Relaxed crystal structures

Mg2In2S5 (P-3m1), relaxed in optB86b-vdW:
{"group": "P-3m1", "cell": {"a": 3.856, "c": 15.669}, "sites": [["Mg", "2d", "1/3", "2/3", 0.0954], ["In", "2d", "1/3", "2/3", 0.6708], ["S", "1a", 0, 0, 0], ["S", "2d", "1/3", "2/3", 0.4043], ["S", "2d", "1/3", "2/3", 0.8235]]}

Mo2SiS6 (P-3m1), relaxed in optB86b-vdW:
{"group": "P-3m1", "cell": {"a": 3.208, "c": 18.165}, "sites": [["Si", "1a", 0, 0, 0], ["Mo", "2d", "1/3", "2/3", 0.3305], ["S", "2d", "1/3", "2/3", 0.074], ["S", "2d", "1/3", "2/3", 0.7552], ["S", "2d", "1/3", "2/3", 0.5839]]}

Mo2SiSe2S4 (P-3m1), relaxed in optB86b-vdW:
{"group": "P-3m1", "cell": {"a": 3.253, "c": 18.494}, "sites": [["Si", "1a", 0, 0, 0], ["Mo", "2d", "1/3", "2/3", 0.3214], ["S", "2d", "1/3", "2/3", 0.0722], ["S", "2d", "1/3", "2/3", 0.7612], ["Se", "2d", "1/3", "2/3", 0.5864]]}

W2SiS6 (P-3m1), relaxed in optB86b-vdW:
{"group": "P-3m1", "cell": {"a": 3.207, "c": 18.244}, "sites": [["Si", "1a", 0, 0, 0], ["W", "2d", "1/3", "2/3", 0.3302], ["S", "2d", "1/3", "2/3", 0.0737], ["S", "2d", "1/3", "2/3", 0.7555], ["S", "2d", "1/3", "2/3", 0.5841]]}

W2SiSe2S4 (P-3m1), relaxed in optB86b-vdW:
{"group": "P-3m1", "cell": {"a": 3.252, "c": 18.569}, "sites": [["Si", "1a", 0, 0, 0], ["W", "2d", "1/3", "2/3", 0.3213], ["S", "2d", "1/3", "2/3", 0.0719], ["S", "2d", "1/3", "2/3", 0.7614], ["Se", "2d", "1/3", "2/3", 0.5865]]}

Mo2SiSe2S4 (Pc), relaxed in optB86b-vdW:
{"group": "Pc", "cell": {"a": 11.801, "b": 6.44, "c": 5.599, "beta": 87.25}, "sites": [["Mo", "2a", 0, 0.1253, 0], ["Mo", "2a", 0.0008, 0.6254, 0.0003], ["S", "2a", 0.1304, 0.1245, 0.3189], ["S", "2a", 0.1309, 0.6245, 0.3212], ["Se", "2a", 0.8548, 0.1252, 0.3488], ["Se", "2a", 0.8552, 0.6239, 0.3471], ["Si", "2a", 0.4877, 0.0009, 0.8299], ["S", "2a", 0.5829, 0.185, 0.0709], ["S", "2a", 0.3936, 0.8146, 0.0888]]}

Mo2SiSe2S4 (P3m1), relaxed in optB86b-vdW:
{"group": "P3m1", "cell": {"a": 3.252, "c": 18.498}, "sites": [["Si", "1a", 0, 0, 0], ["S", "1b", "1/3", "2/3", 0.0722], ["S", "1c", "2/3", "1/3", 0.2392], ["Mo", "1b", "1/3", "2/3", 0.3225], ["S", "1c", "2/3", "1/3", 0.4059], ["Se", "1b", "1/3", "2/3", 0.5738], ["Mo", "1c", "2/3", "1/3", 0.6654], ["Se", "1b", "1/3", "2/3", 0.757], ["S", "1c", "2/3", "1/3", 0.9277]]}

Mo2SiSe2S4 (C2/m), relaxed in optB86b-vdW:
{"group": "C2/m", "cell": {"a": 37.559, "b": 3.253, "c": 5.626, "beta": 98.22}, "sites": [["Mo", "4i", 0.0858, 0, 0.4272], ["Mo", "4i", 0.4143, 0, 0.0724], ["Si", "4i", 0.2502, 0, 0.2504], ["Se", "4i", 0.1319, 0, 0.8052], ["Se", "4i", 0.4605, 0, 0.7824], ["S", "4i", 0.045, 0, 0.7211], ["S", "4i", 0.2139, 0, 0.5478], ["S", "4i", 0.2858, 0, 0.9498], ["S", "4i", 0.3734, 0, 0.7007]]}
